Relaxed structures from a DFT study of these cases:
- bis(acetylacetonato)dioxomolybdenum adsorbed on bare W(110)
- the reaction MoO2(acac)2 → C10H13MoO6* + H* (by C-H scission; MoO2(acac)2 = bis(acetylacetonato)dioxomolybdenum) on bare W(110)
- the reaction MoO2(acac)2 → MoO(acac)2* + O* (MoO2(acac)2 = bis(acetylacetonato)dioxomolybdenum) on bare W(110)
- the reaction MoO2(acac)2 → MoO2(acac)* + acac* (MoO2(acac)2 = bis(acetylacetonato)dioxomolybdenum) on bare W(110)

They can include metastable forms and reference structures, such as a clean host or a free molecule. Learned potentials proposed many of the starting structures, and made any amorphous part.

A slab (C10H14MoO6W84), relaxed in r2SCAN+rVV10 with the first 42 atoms held:
115
Lattice="12.9382 0 0 -5.9863 11.47 0 0 0 30" pbc="T T F"
W 3.862 0.273 6
W 11.586 0.819 6
W 6.373 1.366 6
W 1.159 1.912 6
W 8.883 2.458 6
W 3.669 3.004 6
W -1.545 3.55 6
W 6.18 4.096 6
W 0.966 4.643 6
W 8.69 5.189 6
W 3.476 5.735 6
W -1.738 6.281 6
W 5.986 6.827 6
W 0.772 7.374 6
W 8.497 7.92 6
W 3.283 8.466 6
W -1.931 9.012 6
W 5.793 9.558 6
W 0.579 10.104 6
W -4.635 10.651 6
W 3.09 11.197 6
W 0 0 8.235
W 7.724 0.546 8.235
W 2.51 1.092 8.235
W 10.235 1.639 8.235
W 5.021 2.185 8.235
W -0.193 2.731 8.235
W 7.531 3.277 8.235
W 2.317 3.823 8.235
W 10.042 4.37 8.235
W 4.828 4.916 8.235
W -0.386 5.462 8.235
W 7.338 6.008 8.235
W 2.124 6.554 8.235
W -3.09 7.1 8.235
W 4.635 7.647 8.235
W -0.579 8.193 8.235
W 7.145 8.739 8.235
W 1.931 9.285 8.235
W -3.283 9.832 8.235
W 4.442 10.378 8.235
W -0.772 10.924 8.235
W 6.214 4.087 10.449
W 3.855 0.267 10.464
W 11.582 0.82 10.477
W 6.375 1.362 10.481
W 1.163 1.929 10.484
W 8.893 2.458 10.471
W 3.673 3 10.48
W -1.541 3.562 10.484
W 0.978 4.654 10.515
W 8.693 5.192 10.487
W 3.456 5.739 10.474
W -1.736 6.278 10.484
W 5.988 6.836 10.493
W 0.769 7.364 10.481
W 8.502 7.919 10.486
W 3.287 8.469 10.471
W -1.926 9.01 10.475
W 5.787 9.562 10.483
W 0.581 10.108 10.468
W -4.637 10.652 10.476
W 3.09 11.204 10.479
W 12.928 0.011 12.649
W 7.735 0.539 12.634
W 2.508 1.097 12.633
W 10.218 1.658 12.643
W 4.99 2.107 12.639
W -0.214 2.698 12.619
W 9.993 4.372 12.625
W 4.835 4.9 12.568
W -3.09 7.113 12.646
W -0.595 8.217 12.609
W 7.19 8.815 12.645
W 1.939 9.3 12.619
W 4.451 10.364 12.646
W -0.767 10.93 12.638
W 7.505 3.299 12.682
W -0.371 5.463 12.739
W 7.372 6.098 12.703
W 2.08 6.639 12.724
W 4.67 7.657 12.699
W -3.271 9.843 12.651
W 2.313 3.796 12.801
O 5.796 3.453 13.917
O 5.629 6.223 13.955
H -0.837 4.727 14.577
C 1.304 5.547 14.653
O 2.208 4.45 14.783
Mo 4.341 4.678 15.011
C 1.818 6.862 15.08
H 1.051 7.623 15.163
C -0.041 5.203 15.257
H -0.509 6.053 15.748
H 4.007 0.292 15.927
C 2.936 7.099 15.887
O 3.927 2.976 16.012
H 0.105 4.382 15.963
H 4.108 8.858 15.991
O 6.045 4.721 16.143
H 8.657 4.136 16.202
O 3.801 6.201 16.196
H 2.377 9.151 16.233
C 3.192 8.46 16.442
C 4.749 2.158 16.567
C 6.647 3.724 16.676
C 4.173 0.818 16.877
C 6.079 2.461 16.856
C 8.052 3.999 17.105
H 3.197 0.933 17.348
H 6.685 1.692 17.313
H 4.831 0.222 17.505
H 3.365 8.387 17.518
H 8.47 3.188 17.696
H 8.09 4.936 17.661

A slab (C10H14MoO6W84), relaxed in r2SCAN+rVV10 with the first 42 atoms held:
115
Lattice="12.9382 0 0 -5.9863 11.47 0 0 0 30" pbc="T T F"
W 3.862 0.273 6
W 11.586 0.819 6
W 6.373 1.366 6
W 1.159 1.912 6
W 8.883 2.458 6
W 3.669 3.004 6
W -1.545 3.55 6
W 6.18 4.096 6
W 0.966 4.643 6
W 8.69 5.189 6
W 3.476 5.735 6
W -1.738 6.281 6
W 5.986 6.827 6
W 0.772 7.374 6
W 8.497 7.92 6
W 3.283 8.466 6
W -1.931 9.012 6
W 5.793 9.558 6
W 0.579 10.104 6
W -4.635 10.651 6
W 3.09 11.197 6
W 0 0 8.235
W 7.724 0.546 8.235
W 2.51 1.092 8.235
W 10.235 1.639 8.235
W 5.021 2.185 8.235
W -0.193 2.731 8.235
W 7.531 3.277 8.235
W 2.317 3.823 8.235
W 10.042 4.37 8.235
W 4.828 4.916 8.235
W -0.386 5.462 8.235
W 7.338 6.008 8.235
W 2.124 6.554 8.235
W -3.09 7.1 8.235
W 4.635 7.647 8.235
W -0.579 8.193 8.235
W 7.145 8.739 8.235
W 1.931 9.285 8.235
W -3.283 9.832 8.235
W 4.442 10.378 8.235
W -0.772 10.924 8.235
W 3.868 0.269 10.475
W 11.594 0.825 10.476
W 6.386 1.346 10.454
W 1.161 1.915 10.48
W 8.883 2.455 10.47
W 3.684 2.982 10.467
W -1.537 3.56 10.495
W 6.174 4.083 10.493
W 0.954 4.666 10.5
W 8.688 5.19 10.477
W 3.477 5.729 10.486
W -1.747 6.291 10.465
W 5.986 6.828 10.48
W 0.748 7.378 10.458
W 8.493 7.919 10.48
W 3.273 8.454 10.487
W -1.937 9.013 10.467
W 5.795 9.56 10.479
W 0.583 10.104 10.475
W -4.634 10.66 10.483
W 3.098 11.196 10.471
W 0.02 0.009 12.644
W 7.724 0.551 12.622
W 10.238 1.651 12.628
W 7.528 3.269 12.632
W 2.364 3.789 12.597
W 9.982 4.376 12.613
W 7.328 6.008 12.645
W -3.077 7.101 12.627
W 4.655 7.678 12.637
W -0.583 8.193 12.613
W 7.151 8.734 12.649
W 1.935 9.317 12.636
W -3.278 9.823 12.631
W 4.448 10.39 12.639
W -0.765 10.914 12.616
W 2.524 1.064 12.721
W 5.029 2.154 12.712
W -0.213 2.711 12.709
W 4.841 4.982 12.656
W -0.411 5.493 12.737
W 2.088 6.626 12.809
O -0.119 4.102 14.176
O 3.637 4.186 14.307
C 4.453 3.03 14.665
O 2.492 6.542 14.664
C 3.604 1.794 14.805
Mo 1.646 4.841 14.985
H 4.184 0.944 15.162
C 2.347 1.843 15.513
H 5.932 4.244 15.636
O 1.676 2.907 15.706
C 5.326 3.358 15.846
O 0.12 5.855 15.89
H -1.047 8.237 15.904
H -3.645 11.191 15.893
H 6.005 2.525 16.035
H 0.792 0.545 16.197
C 1.876 0.633 16.265
H 4.722 3.547 16.74
C 0.273 6.815 16.734
O 2.666 5.134 16.797
C -0.914 7.711 16.858
H -1.814 7.111 17.004
H 2.137 0.77 17.32
C 2.516 6.157 17.54
C 1.42 7.03 17.494
H -0.808 8.438 17.659
H 4.529 6.613 17.986
H 1.419 7.87 18.174
C 3.612 6.383 18.534
H 3.794 5.463 19.091
H 3.391 7.195 19.223

A slab (C10H14MoO6W84), relaxed in r2SCAN+rVV10 with the first 42 atoms held:
115
Lattice="12.9382 0 0 -5.9863 11.47 0 0 0 30" pbc="T T F"
W 3.862 0.273 6
W 11.586 0.819 6
W 6.373 1.366 6
W 1.159 1.912 6
W 8.883 2.458 6
W 3.669 3.004 6
W -1.545 3.55 6
W 6.18 4.096 6
W 0.966 4.643 6
W 8.69 5.189 6
W 3.476 5.735 6
W -1.738 6.281 6
W 5.986 6.827 6
W 0.772 7.374 6
W 8.497 7.92 6
W 3.283 8.466 6
W -1.931 9.012 6
W 5.793 9.558 6
W 0.579 10.104 6
W -4.635 10.651 6
W 3.09 11.197 6
W 0 0 8.235
W 7.724 0.546 8.235
W 2.51 1.092 8.235
W 10.235 1.639 8.235
W 5.021 2.185 8.235
W -0.193 2.731 8.235
W 7.531 3.277 8.235
W 2.317 3.823 8.235
W 10.042 4.37 8.235
W 4.828 4.916 8.235
W -0.386 5.462 8.235
W 7.338 6.008 8.235
W 2.124 6.554 8.235
W -3.09 7.1 8.235
W 4.635 7.647 8.235
W -0.579 8.193 8.235
W 7.145 8.739 8.235
W 1.931 9.285 8.235
W -3.283 9.832 8.235
W 4.442 10.378 8.235
W -0.772 10.924 8.235
W 3.863 0.273 10.469
W 11.585 0.821 10.474
W 6.373 1.37 10.477
W 1.155 1.902 10.461
W 8.881 2.456 10.476
W 3.671 3.019 10.49
W -1.542 3.547 10.472
W 6.193 4.118 10.496
W 0.971 4.643 10.485
W 8.694 5.181 10.466
W 3.482 5.75 10.503
W -1.733 6.283 10.471
W 5.974 6.83 10.516
W 0.765 7.387 10.457
W 8.491 7.905 10.484
W 3.27 8.465 10.468
W -1.929 9.018 10.473
W 5.782 9.54 10.49
W 0.579 10.108 10.475
W -4.638 10.642 10.471
W 3.09 11.196 10.477
W -0.012 0.023 12.616
W 7.725 0.544 12.631
W 2.503 1.066 12.64
W 10.238 1.641 12.636
W 5.014 2.137 12.614
W -0.196 2.742 12.645
W 10.064 4.358 12.611
W -0.395 5.466 12.614
W -3.033 7.095 12.619
W -0.554 8.199 12.626
W 1.929 9.291 12.627
W -3.245 9.819 12.623
W 4.422 10.401 12.619
W 7.543 3.261 12.666
W 2.265 3.72 12.657
W 7.4 6.003 12.749
W 2.132 6.582 12.666
W 7.178 8.747 12.694
W -0.763 10.916 12.652
W 4.867 4.853 12.758
W 4.626 7.699 12.782
O 2.898 5.158 13.937
H 7.49 9.574 14.531
C 6.572 7.493 14.668
H 7.323 2.807 14.76
O 5.278 4.807 14.798
C 6.652 4.934 14.796
O 5.161 7.629 14.775
C 7.227 6.224 14.975
C 7.241 8.707 15.249
C 7.353 3.746 15.384
Mo 3.745 6.271 15.412
H 8.171 6.284 15.502
H 8.393 3.958 15.623
H 8.195 8.468 15.715
H 6.557 9.19 15.949
O 2.577 7.319 16.003
H 6.81 3.421 16.279
O 3.026 4.575 16.332
H 3.126 1.93 16.577
O 5.033 6.415 17.024
C 3.568 3.875 17.249
C 2.933 2.542 17.465
H 1.851 2.658 17.532
C 5.308 5.512 17.889
C 4.677 4.274 18.004
H 7.339 6.005 18.23
H 3.318 2.033 18.346
H 5.035 3.596 18.765
C 6.426 5.875 18.816
H 6.209 6.838 19.281
H 6.591 5.123 19.583

A slab (C10H14MoO6W84), relaxed in r2SCAN+rVV10 with the first 42 atoms held:
115
Lattice="12.9382 0 0 -5.9863 11.47 0 0 0 30" pbc="T T F"
W 3.862 0.273 6
W 11.586 0.819 6
W 6.373 1.366 6
W 1.159 1.912 6
W 8.883 2.458 6
W 3.669 3.004 6
W -1.545 3.55 6
W 6.18 4.096 6
W 0.966 4.643 6
W 8.69 5.189 6
W 3.476 5.735 6
W -1.738 6.281 6
W 5.986 6.827 6
W 0.772 7.374 6
W 8.497 7.92 6
W 3.283 8.466 6
W -1.931 9.012 6
W 5.793 9.558 6
W 0.579 10.104 6
W -4.635 10.651 6
W 3.09 11.197 6
W 0 0 8.235
W 7.724 0.546 8.235
W 2.51 1.092 8.235
W 10.235 1.639 8.235
W 5.021 2.185 8.235
W -0.193 2.731 8.235
W 7.531 3.277 8.235
W 2.317 3.823 8.235
W 10.042 4.37 8.235
W 4.828 4.916 8.235
W -0.386 5.462 8.235
W 7.338 6.008 8.235
W 2.124 6.554 8.235
W -3.09 7.1 8.235
W 4.635 7.647 8.235
W -0.579 8.193 8.235
W 7.145 8.739 8.235
W 1.931 9.285 8.235
W -3.283 9.832 8.235
W 4.442 10.378 8.235
W -0.772 10.924 8.235
W 3.842 0.279 10.488
W 11.593 0.819 10.471
W 6.369 1.364 10.479
W 1.155 1.928 10.459
W 8.888 2.452 10.467
W 3.664 3.008 10.483
W -1.543 3.549 10.47
W 6.181 4.101 10.466
W 0.963 4.648 10.477
W 8.685 5.175 10.459
W 3.473 5.74 10.477
W -1.735 6.285 10.486
W 5.985 6.822 10.475
W 0.791 7.393 10.475
W 8.499 7.915 10.487
W 3.284 8.469 10.472
W -1.923 9.03 10.518
W 5.796 9.551 10.468
W 0.575 10.113 10.513
W -4.625 10.659 10.485
W 3.08 11.184 10.492
W 10.28 1.624 12.621
W 5.061 2.275 12.599
W -0.166 2.713 12.637
W 7.548 3.279 12.614
W 2.324 3.822 12.645
W 10.059 4.339 12.641
W -0.361 5.427 12.616
W 7.323 6 12.647
W 2.117 6.563 12.618
W -3.151 6.982 12.644
W 4.611 7.64 12.633
W 7.131 8.74 12.624
W 4.482 10.362 12.615
W 6.949 11.466 12.605
W 7.782 0.532 12.679
W 2.524 1.126 12.713
W 4.818 4.946 12.651
W -0.573 8.191 12.686
W -3.345 9.786 12.738
W 1.932 9.297 12.809
W -0.771 10.982 12.754
O -2.225 8.196 13.936
O -2.773 11.342 14.077
C 1.313 10.825 14.687
O -0.086 11.089 14.715
Mo -1.676 9.831 14.994
H 7.934 1.433 15.075
C 1.698 9.45 15.096
H 2.754 9.357 15.336
C 7.995 0.431 15.523
H 9.046 0.192 15.68
H 6.76 9.574 15.663
C 0.902 8.501 15.772
O -3.498 9.253 15.795
H 1.078 6.393 15.923
O -0.367 8.569 15.939
H 2.619 7.251 16.146
C 1.55 7.284 16.349
H 7.466 0.483 16.482
C 7.256 9.352 16.62
C -4.299 9.903 16.555
O -1.659 11.08 16.643
H 7.288 8.266 16.71
C 3.343 0.075 17.317
C -3.944 11.049 17.268
H 1.372 7.26 17.427
H 6.671 9.787 17.429
H 4.004 2.069 17.584
H 1.287 0.057 17.875
C 3.687 1.228 18.207
H 4.536 0.96 18.838
H 2.849 1.535 18.828

A slab (C10H14MoO6W84), relaxed in r2SCAN+rVV10 with the first 42 atoms held:
115
Lattice="12.9382 0 0 -5.9863 11.47 0 0 0 30" pbc="T T F"
W 3.862 0.273 6
W 11.586 0.819 6
W 6.373 1.366 6
W 1.159 1.912 6
W 8.883 2.458 6
W 3.669 3.004 6
W -1.545 3.55 6
W 6.18 4.096 6
W 0.966 4.643 6
W 8.69 5.189 6
W 3.476 5.735 6
W -1.738 6.281 6
W 5.986 6.827 6
W 0.772 7.374 6
W 8.497 7.92 6
W 3.283 8.466 6
W -1.931 9.012 6
W 5.793 9.558 6
W 0.579 10.104 6
W -4.635 10.651 6
W 3.09 11.197 6
W 0 0 8.235
W 7.724 0.546 8.235
W 2.51 1.092 8.235
W 10.235 1.639 8.235
W 5.021 2.185 8.235
W -0.193 2.731 8.235
W 7.531 3.277 8.235
W 2.317 3.823 8.235
W 10.042 4.37 8.235
W 4.828 4.916 8.235
W -0.386 5.462 8.235
W 7.338 6.008 8.235
W 2.124 6.554 8.235
W -3.09 7.1 8.235
W 4.635 7.647 8.235
W -0.579 8.193 8.235
W 7.145 8.739 8.235
W 1.931 9.285 8.235
W -3.283 9.832 8.235
W 4.442 10.378 8.235
W -0.772 10.924 8.235
W 3.865 0.276 10.485
W 11.583 0.815 10.475
W 6.389 1.383 10.474
W 1.159 1.907 10.487
W 8.882 2.459 10.471
W 3.676 3.021 10.517
W -1.544 3.543 10.469
W 6.177 4.108 10.518
W 0.974 4.651 10.486
W 8.681 5.173 10.49
W 3.457 5.739 10.49
W -1.731 6.282 10.471
W 5.984 6.823 10.481
W 0.77 7.389 10.46
W 8.501 7.912 10.466
W 3.279 8.468 10.482
W -1.928 9.012 10.468
W 5.794 9.564 10.467
W 0.577 10.109 10.476
W -4.64 10.638 10.456
W 3.086 11.201 10.478
W 7.715 0.551 12.619
W 2.445 0.969 12.641
W 10.21 1.63 12.634
W -0.21 2.732 12.625
W 10.085 4.351 12.611
W -0.39 5.458 12.605
W -3.034 7.089 12.611
W 4.668 7.735 12.597
W -0.549 8.177 12.639
W 7.157 8.757 12.606
W 1.937 9.283 12.647
W -3.267 9.8 12.64
W -0.748 10.887 12.616
W 6.935 11.465 12.649
W 5.024 2.181 12.687
W 2.252 3.775 12.739
W 7.393 5.999 12.701
W 2.139 6.588 12.72
W 4.431 10.408 12.652
W 7.529 3.277 12.799
W 4.824 4.974 12.756
O 3.372 2.179 13.933
O 2.799 5.327 14.09
H 7.774 6.865 14.609
C 6.873 4.811 14.671
O 5.486 5.076 14.729
Mo 3.902 3.811 14.995
C 7.294 3.465 15.107
H 8.35 3.392 15.349
C 7.615 5.97 15.296
H -0.595 3.516 15.646
H 8.605 5.687 15.647
H 6.74 0.393 15.832
C 6.502 2.497 15.761
O 2.084 3.213 15.794
O 5.231 2.551 15.922
H 7.001 6.387 16.099
H 8.238 1.284 16.171
C 7.16 1.278 16.322
C 1.276 3.857 16.55
C -0.105 3.298 16.608
H -0.067 2.212 16.699
O 3.908 5.052 16.652
C 1.62 5.005 17.265
C 2.917 5.509 17.322
H 6.927 1.198 17.386
H -0.698 3.733 17.41
H 3.558 7.508 17.602
H 0.859 5.478 17.869
C 3.249 6.66 18.219
H 2.406 6.957 18.839
H 4.099 6.397 18.851

A slab (C10H14MoO6W84), relaxed in r2SCAN+rVV10 with the first 42 atoms held:
115
Lattice="12.9382 0 0 -5.9863 11.47 0 0 0 30" pbc="T T F"
W 3.862 0.273 6
W 11.586 0.819 6
W 6.373 1.366 6
W 1.159 1.912 6
W 8.883 2.458 6
W 3.669 3.004 6
W -1.545 3.55 6
W 6.18 4.096 6
W 0.966 4.643 6
W 8.69 5.189 6
W 3.476 5.735 6
W -1.738 6.281 6
W 5.986 6.827 6
W 0.772 7.374 6
W 8.497 7.92 6
W 3.283 8.466 6
W -1.931 9.012 6
W 5.793 9.558 6
W 0.579 10.104 6
W -4.635 10.651 6
W 3.09 11.197 6
W 0 0 8.235
W 7.724 0.546 8.235
W 2.51 1.092 8.235
W 10.235 1.639 8.235
W 5.021 2.185 8.235
W -0.193 2.731 8.235
W 7.531 3.277 8.235
W 2.317 3.823 8.235
W 10.042 4.37 8.235
W 4.828 4.916 8.235
W -0.386 5.462 8.235
W 7.338 6.008 8.235
W 2.124 6.554 8.235
W -3.09 7.1 8.235
W 4.635 7.647 8.235
W -0.579 8.193 8.235
W 7.145 8.739 8.235
W 1.931 9.285 8.235
W -3.283 9.832 8.235
W 4.442 10.378 8.235
W -0.772 10.924 8.235
W 3.87 0.266 10.464
W 11.591 0.817 10.5
W 6.377 1.366 10.474
W 1.165 1.923 10.511
W 8.885 2.445 10.474
W 3.674 3.004 10.473
W -1.554 3.555 10.463
W 6.183 4.092 10.476
W 0.966 4.648 10.473
W 8.689 5.185 10.482
W 3.464 5.715 10.487
W -1.74 6.285 10.473
W 5.982 6.816 10.472
W 0.767 7.375 10.477
W 8.497 7.919 10.484
W 3.275 8.457 10.472
W -1.942 9.008 10.473
W 5.793 9.555 10.475
W 0.577 10.103 10.481
W -4.637 10.652 10.503
W 3.09 11.197 10.482
W 7.758 0.539 12.649
W 2.599 1.15 12.645
W 5.048 2.175 12.633
W -0.178 2.842 12.635
W 7.566 3.259 12.641
W 10.027 4.378 12.609
W 4.843 4.89 12.631
W -0.416 5.485 12.629
W 2.096 6.557 12.633
W 4.613 7.609 12.64
W -0.614 8.22 12.64
W 7.094 8.669 12.618
W 4.405 10.3 12.613
W -0.761 10.917 12.607
W 10.25 1.597 12.705
W 7.334 5.973 12.655
W -3.113 7.125 12.65
W 1.902 9.268 12.653
W -3.328 9.829 12.714
W 2.32 3.839 12.808
W 6.923 11.411 12.784
O 11.915 1.515 13.92
O -4.161 11.244 13.948
Mo 0.915 1.498 14.837
O 2.127 3.491 14.9
H 3.672 5.725 15.362
H 1.952 5.992 15.581
H 4.78 9.731 15.663
O 6.865 11.373 15.668
C 2.587 4.011 15.997
C 2.82 5.477 16.009
O -0.082 2.744 16.114
O 2.329 1.103 16.28
H -2.226 4.279 16.42
C 5.78 11.461 16.356
C 5.12 10.148 16.622
C -1.191 2.462 16.696
C 11.202 1.18 16.82
H 3.019 5.843 17.015
H 5.847 9.44 17.022
C 2.913 3.245 17.108
C 2.882 1.848 17.152
C 11.03 3.647 17.257
H 4.268 10.238 17.293
H 10.269 1.098 17.359
H 10.157 3.369 17.842
H 4.417 0.58 17.862
H -1.224 4.244 17.862
H 3.333 3.767 17.955
C 3.556 1.116 18.27
H 2.878 0.365 18.677
H 3.895 1.785 19.057

A slab (C10H14MoO6W84, net moment 1.7 μB), relaxed in r2SCAN+rVV10 with the first 42 atoms held:
115
Lattice="12.9382 0 0 -5.9863 11.47 0 0 0 30" pbc="T T F"
W 3.862 0.273 6
W 11.586 0.819 6
W 6.373 1.366 6
W 1.159 1.912 6
W 8.883 2.458 6
W 3.669 3.004 6
W -1.545 3.55 6
W 6.18 4.096 6
W 0.966 4.643 6
W 8.69 5.189 6
W 3.476 5.735 6
W -1.738 6.281 6
W 5.986 6.827 6
W 0.772 7.374 6
W 8.497 7.92 6
W 3.283 8.466 6
W -1.931 9.012 6
W 5.793 9.558 6
W 0.579 10.104 6
W -4.635 10.651 6
W 3.09 11.197 6
W 0 0 8.235
W 7.724 0.546 8.235
W 2.51 1.092 8.235
W 10.235 1.639 8.235
W 5.021 2.185 8.235
W -0.193 2.731 8.235
W 7.531 3.277 8.235
W 2.317 3.823 8.235
W 10.042 4.37 8.235
W 4.828 4.916 8.235
W -0.386 5.462 8.235
W 7.338 6.008 8.235
W 2.124 6.554 8.235
W -3.09 7.1 8.235
W 4.635 7.647 8.235
W -0.579 8.193 8.235
W 7.145 8.739 8.235
W 1.931 9.285 8.235
W -3.283 9.832 8.235
W 4.442 10.378 8.235
W -0.772 10.924 8.235
W 3.866 0.282 10.484
W 11.581 0.815 10.477
W 6.391 1.387 10.477
W 1.154 1.9 10.475
W 8.882 2.46 10.471
W 3.678 3.022 10.511
W -1.546 3.546 10.47
W 6.181 4.109 10.512
W 0.968 4.649 10.478
W 8.683 5.175 10.489
W 3.464 5.736 10.492
W -1.729 6.285 10.47
W 5.985 6.819 10.485
W 0.775 7.388 10.468
W 8.502 7.913 10.465
W 3.281 8.467 10.485
W -1.927 9.017 10.469
W 5.796 9.563 10.469
W 0.578 10.109 10.478
W -4.636 10.643 10.459
W 3.086 11.199 10.479
W 12.927 0.007 12.647
W 7.712 0.552 12.618
W 2.449 1.007 12.646
W 10.209 1.632 12.635
W -0.213 2.729 12.625
W 10.089 4.355 12.612
W -0.383 5.467 12.61
W -3.032 7.095 12.609
W 4.67 7.735 12.608
W -0.547 8.181 12.644
W 7.155 8.765 12.604
W -3.268 9.814 12.637
W 4.433 10.407 12.65
W -0.754 10.899 12.618
W 5.013 2.198 12.689
W 2.224 3.784 12.681
W 7.402 6.002 12.706
W 2.153 6.568 12.709
W 1.942 9.272 12.651
W 7.529 3.279 12.796
W 4.857 4.981 12.775
O 3.375 2.244 13.935
O 2.937 5.213 14.025
H 7.811 6.876 14.569
C 6.893 4.821 14.689
O 5.51 5.079 14.779
C 7.354 3.484 15.111
Mo 3.976 3.781 15.166
H 8.418 3.435 15.327
C 7.644 5.992 15.276
H 8.633 5.715 15.632
C 6.608 2.486 15.774
H -0.475 3.301 15.807
H 6.867 0.382 15.855
O 5.342 2.507 15.989
O 2.216 3.115 16
H 8.38 1.29 16.066
H 7.035 6.439 16.066
C 7.316 1.278 16.297
C 1.371 3.766 16.711
C 0.012 3.155 16.782
O 3.946 5.096 16.753
H 0.093 2.078 16.931
H 7.165 1.214 17.377
C 1.659 4.965 17.364
C 2.93 5.538 17.395
H -0.608 3.606 17.555
H 3.484 7.574 17.561
H 0.873 5.434 17.937
C 3.197 6.755 18.225
H 2.332 7.053 18.812
H 4.045 6.566 18.885

A slab (C10H14MoO6W84, net moment 0.7 μB), relaxed in r2SCAN+rVV10 with the first 42 atoms held:
115
Lattice="12.9382 0 0 -5.9863 11.47 0 0 0 30" pbc="T T F"
W 3.862 0.273 6
W 11.586 0.819 6
W 6.373 1.366 6
W 1.159 1.912 6
W 8.883 2.458 6
W 3.669 3.004 6
W -1.545 3.55 6
W 6.18 4.096 6
W 0.966 4.643 6
W 8.69 5.189 6
W 3.476 5.735 6
W -1.738 6.281 6
W 5.986 6.827 6
W 0.772 7.374 6
W 8.497 7.92 6
W 3.283 8.466 6
W -1.931 9.012 6
W 5.793 9.558 6
W 0.579 10.104 6
W -4.635 10.651 6
W 3.09 11.197 6
W 0 0 8.235
W 7.724 0.546 8.235
W 2.51 1.092 8.235
W 10.235 1.639 8.235
W 5.021 2.185 8.235
W -0.193 2.731 8.235
W 7.531 3.277 8.235
W 2.317 3.823 8.235
W 10.042 4.37 8.235
W 4.828 4.916 8.235
W -0.386 5.462 8.235
W 7.338 6.008 8.235
W 2.124 6.554 8.235
W -3.09 7.1 8.235
W 4.635 7.647 8.235
W -0.579 8.193 8.235
W 7.145 8.739 8.235
W 1.931 9.285 8.235
W -3.283 9.832 8.235
W 4.442 10.378 8.235
W -0.772 10.924 8.235
W -1.761 6.294 10.446
W 0.772 7.391 10.449
W 3.877 0.282 10.473
W 11.598 0.832 10.492
W 6.391 1.358 10.469
W 1.153 1.917 10.494
W 8.89 2.462 10.486
W 3.671 2.974 10.465
W -1.548 3.563 10.482
W 6.177 4.081 10.492
W 0.97 4.663 10.496
W 8.681 5.186 10.466
W 3.47 5.715 10.486
W 5.981 6.825 10.469
W 8.488 7.919 10.475
W 3.266 8.433 10.497
W -1.939 9.023 10.466
W 5.794 9.558 10.479
W 0.583 10.105 10.473
W -4.635 10.665 10.487
W 3.091 11.185 10.473
W 10.195 1.572 12.613
W 7.589 3.293 12.641
W 2.377 3.817 12.65
W 4.863 4.952 12.606
W -0.382 5.585 12.58
W 7.359 5.99 12.636
W -3.106 7.105 12.598
W 4.65 7.655 12.644
W -0.585 8.206 12.606
W 7.155 8.718 12.628
W 1.911 9.273 12.646
W -3.277 9.81 12.627
W 4.411 10.358 12.62
W -0.789 10.91 12.617
W 7.715 0.512 12.652
W 2.499 1.044 12.74
W 10.063 4.354 12.689
W 6.949 11.461 12.715
W 5.009 2.184 12.776
W -0.197 2.711 12.796
W 2.086 6.553 13.05
H 6.782 1.929 13.709
O -1.161 4.241 13.922
H 6.373 10.956 14.611
O 2.594 3.65 14.691
C 0.871 1.246 14.752
C 3.138 2.401 14.818
O 1.975 6.199 14.839
O 0.138 2.419 14.865
Mo 0.733 4.538 14.855
C 2.31 1.26 14.976
C 4.579 2.38 14.979
C 0.122 0.07 15.311
H 4.965 3.292 15.43
H 2.748 0.408 15.479
H 4.942 1.49 15.492
O -0.592 5.895 15.702
H -5.196 10.789 15.725
H -1.054 8.525 15.982
H 12.347 0.429 16.056
H -2.349 7.503 16.575
C -0.403 6.655 16.71
C -1.328 7.827 16.783
O 1.361 4.376 16.854
C 0.55 6.429 17.706
H -1.278 8.34 17.741
C 1.307 5.261 17.772
H 0.6 7.123 18.532
H 3.16 4.833 18.706
C 2.113 4.946 18.994
H 1.789 3.986 19.4
H 2.024 5.714 19.759
